Relaxed structures: Zn(0001) on MgWO4(−111) (wolframite structure)

The metal film is strained to fit the substrate, and the learned potential PET-MAD placed it. DFT then relaxed the substrate's upper half and the film's two nearest planes, with the rest of the film rigid.

The substrate's slab alone (12 Mg, 48 O and 12 W atoms), relaxed in r2SCAN+rVV10:
72
Lattice="-3.5458 6.604 0 -9.9499 -6.604 0 0 0 29.2013" pbc="T T F"
O -11.726 -0.761 5.5
O -4.978 -0.761 5.5
O -7.535 -0.64 5.558
O -4.333 5.964 5.558
O -9.316 1.388 5.835
O -2.568 1.388 5.835
O -7.372 -3.099 6.311
Mg -11.248 1.281 6.33
Mg -4.5 1.281 6.33
O -4.17 3.505 6.311
O -9.692 -4.808 6.385
O -6.49 1.796 6.385
W -6.016 -1.809 6.505
W -2.814 4.795 6.505
W -7.949 0.702 6.677
W -1.201 0.702 6.677
Mg -9.343 -2.774 6.902
Mg -6.141 3.83 6.902
O -11.418 -2.784 7.237
O -4.67 -2.784 7.237
O -9.216 -0.82 7.54
O -2.468 -0.82 7.54
O -6.461 -0.695 7.842
O -3.259 5.909 7.842
O -10.97 1.099 8.379
O -4.222 1.099 8.379
O -8.28 1.204 8.526
O -1.533 1.204 8.526
O -9.166 -3.447 8.833
O -5.964 3.157 8.833
Mg -11.18 -3.503 9.287
W -9.579 -0.259 9.321
W -2.831 -0.259 9.321
Mg -7.978 3.101 9.287
O -6.447 -3.077 9.451
O -3.245 3.527 9.451
O -10.939 -1.393 9.581
O -4.191 -1.393 9.581
W -7.806 -4.222 9.718
W -4.615 2.381 9.732
Mg -12.94 -0.956 9.84
Mg -6.191 -0.912 9.838
O -5.02 5.596 10.229
O -8.249 -1.021 10.252
O -9.097 -5.678 10.54
O -5.962 0.987 10.52
O -9.983 1.027 10.652
O -3.24 1.036 10.659
O -10.929 -3.803 11.196
O -7.83 2.842 11.316
O -8.152 -3.661 11.517
O -4.991 3 11.49
O -5.948 -1.607 11.738
O -2.74 4.908 11.841
Mg -4.819 4.932 12.142
Mg -7.952 -1.736 12.168
W -9.404 -5.176 12.388
W -6.334 1.511 12.362
W -11.368 -2.721 12.546
W -4.568 -2.439 12.603
Mg -9.744 0.521 12.573
O -9.975 -1.453 12.709
O -3.188 -1.205 12.715
O -7.747 0.355 12.697
O -0.909 0.351 12.664
Mg -2.963 0.885 12.708
O -11.58 0.734 13.234
O -4.933 0.825 13.155
O -9.854 -3.846 13.511
O -2.469 2.826 13.523
O -6.659 2.876 13.488
O -5.5 -2.912 13.977

The strained film alone (60 Zn atoms), relaxed in r2SCAN+rVV10:
60
Lattice="-3.5458 6.604 0 -9.9499 -6.604 0 0 0 29.2013" pbc="T T F"
Zn -10.895 -3.494 16.23
Zn -5.5 -3.491 16.161
Zn -12.077 -1.295 16.235
Zn -9.384 -1.291 16.237
Zn -5.163 0.906 16.244
Zn -6.338 3.109 16.156
Zn -3.647 3.107 16.217
Zn -4.827 5.309 16.239
Zn -9.719 -5.699 16.264
Zn -8.203 -3.493 16.26
Zn -6.691 -1.287 16.282
Zn -3.981 -1.293 16.286
Zn -10.568 0.912 16.254
Zn -7.867 0.913 16.265
Zn -2.461 0.905 16.275
Zn -9.633 -4.223 18.639
Zn -6.927 -4.221 18.636
Zn -10.817 -2.024 18.644
Zn -8.118 -2.023 18.649
Zn -5.42 -2.028 18.629
Zn -11.996 0.177 18.634
Zn -9.297 0.181 18.639
Zn -6.601 0.18 18.648
Zn -3.902 0.178 18.641
Zn -1.2 0.176 18.642
Zn -7.779 2.386 18.623
Zn -5.088 2.38 18.628
Zn -2.385 2.381 18.631
Zn -6.265 4.574 18.63
Zn -3.568 4.577 18.633
Zn -9.732 -5.688 20.953
Zn -10.914 -3.487 20.953
Zn -8.215 -3.487 20.953
Zn -5.516 -3.487 20.953
Zn -12.096 -1.285 20.953
Zn -9.397 -1.285 20.953
Zn -6.697 -1.285 20.953
Zn -3.998 -1.285 20.953
Zn -10.578 0.916 20.953
Zn -7.879 0.916 20.953
Zn -5.18 0.916 20.953
Zn -2.481 0.916 20.953
Zn -6.362 3.117 20.953
Zn -3.663 3.117 20.953
Zn -4.845 5.319 20.953
Zn -9.62 -4.221 23.323
Zn -6.921 -4.221 23.323
Zn -10.802 -2.019 23.323
Zn -8.103 -2.019 23.323
Zn -5.404 -2.019 23.323
Zn -11.984 0.182 23.323
Zn -9.285 0.182 23.323
Zn -6.586 0.182 23.323
Zn -3.887 0.182 23.323
Zn -1.187 0.182 23.323
Zn -7.768 2.383 23.323
Zn -5.068 2.383 23.323
Zn -2.369 2.383 23.323
Zn -6.25 4.585 23.323
Zn -3.551 4.585 23.323

The substrate's slab alone (12 Mg, 48 O and 12 W atoms), relaxed in r2SCAN+rVV10:
72
Lattice="-3.5458 6.604 0 -9.9499 -6.604 0 0 0 29.2013" pbc="T T F"
O -11.726 -0.761 5.5
O -4.978 -0.761 5.5
O -7.535 -0.64 5.558
O -4.333 5.964 5.558
O -9.316 1.388 5.835
O -2.568 1.388 5.835
O -7.372 -3.099 6.311
Mg -11.248 1.281 6.33
Mg -4.5 1.281 6.33
O -4.17 3.505 6.311
O -9.692 -4.808 6.385
O -6.49 1.796 6.385
W -6.016 -1.809 6.505
W -2.814 4.795 6.505
W -7.949 0.702 6.677
W -1.201 0.702 6.677
Mg -9.343 -2.774 6.902
Mg -6.141 3.83 6.902
O -11.418 -2.784 7.237
O -4.67 -2.784 7.237
O -9.216 -0.82 7.54
O -2.468 -0.82 7.54
O -6.461 -0.695 7.842
O -3.259 5.909 7.842
O -10.97 1.099 8.379
O -4.222 1.099 8.379
O -8.28 1.204 8.526
O -1.533 1.204 8.526
O -9.166 -3.447 8.833
O -5.964 3.157 8.833
Mg -11.18 -3.503 9.287
W -9.579 -0.259 9.321
W -2.831 -0.259 9.321
Mg -7.978 3.101 9.287
O -6.447 -3.077 9.451
O -3.245 3.527 9.451
O -10.939 -1.393 9.581
O -4.191 -1.393 9.581
W -7.811 -4.228 9.723
W -4.609 2.376 9.723
Mg -12.945 -0.942 9.839
Mg -6.198 -0.942 9.839
O -8.237 -1.026 10.235
O -5.035 5.578 10.235
O -9.11 -5.668 10.53
O -5.908 0.936 10.53
O -9.97 1.034 10.661
O -3.222 1.034 10.661
O -10.927 -3.764 11.203
O -7.725 2.84 11.203
O -8.175 -3.651 11.509
O -4.973 2.953 11.509
O -5.977 -1.679 11.822
O -2.775 4.925 11.822
Mg -8.058 -1.699 12.153
Mg -4.856 4.905 12.153
W -9.437 -5.16 12.382
W -6.235 1.444 12.382
W -11.376 -2.659 12.545
W -4.628 -2.659 12.545
O -10.023 -1.368 12.74
O -3.275 -1.368 12.74
O -7.695 0.349 12.665
O -0.947 0.349 12.665
Mg -9.685 0.867 12.709
Mg -2.938 0.867 12.709
O -11.617 0.754 13.221
O -4.869 0.754 13.221
O -9.857 -3.818 13.5
O -5.668 -3.716 13.54
O -6.654 2.786 13.5
O -2.466 2.888 13.54

The strained film alone (60 Zn atoms), relaxed in r2SCAN+rVV10:
60
Lattice="-3.5458 6.604 0 -9.9499 -6.604 0 0 0 29.2013" pbc="T T F"
Zn -9.631 -5.042 15.69
Zn -10.813 -2.841 15.69
Zn -8.114 -2.841 15.69
Zn -5.415 -2.841 15.69
Zn -11.995 -0.64 15.69
Zn -9.296 -0.64 15.69
Zn -6.597 -0.64 15.69
Zn -3.898 -0.64 15.69
Zn -1.199 -0.64 15.69
Zn -10.478 1.562 15.69
Zn -7.779 1.562 15.69
Zn -5.08 1.562 15.69
Zn -2.381 1.562 15.69
Zn -6.262 3.763 15.69
Zn -3.563 3.763 15.69
Zn -9.54 -3.565 18.078
Zn -6.841 -3.565 18.078
Zn -10.722 -1.364 18.078
Zn -8.022 -1.364 18.078
Zn -5.323 -1.364 18.078
Zn -2.624 -1.364 18.078
Zn -11.904 0.837 18.078
Zn -9.204 0.837 18.078
Zn -6.505 0.837 18.078
Zn -3.806 0.837 18.078
Zn -1.107 0.837 18.078
Zn -7.687 3.039 18.078
Zn -4.988 3.039 18.078
Zn -2.289 3.039 18.078
Zn -3.471 5.24 18.078
Zn -9.637 -5.028 20.387
Zn -10.819 -2.827 20.387
Zn -8.12 -2.827 20.387
Zn -5.421 -2.827 20.387
Zn -12.001 -0.626 20.387
Zn -9.302 -0.626 20.387
Zn -6.603 -0.626 20.387
Zn -3.904 -0.626 20.387
Zn -1.205 -0.626 20.387
Zn -10.484 1.576 20.387
Zn -7.785 1.576 20.387
Zn -5.086 1.576 20.387
Zn -2.387 1.576 20.387
Zn -6.268 3.777 20.387
Zn -3.569 3.777 20.387
Zn -9.526 -3.561 22.758
Zn -6.827 -3.561 22.758
Zn -10.708 -1.359 22.758
Zn -8.008 -1.359 22.758
Zn -5.309 -1.359 22.758
Zn -2.61 -1.359 22.758
Zn -11.89 0.842 22.758
Zn -9.19 0.842 22.758
Zn -6.491 0.842 22.758
Zn -3.792 0.842 22.758
Zn -1.093 0.842 22.758
Zn -7.673 3.043 22.758
Zn -4.974 3.043 22.758
Zn -2.275 3.043 22.758
Zn -3.457 5.245 22.758
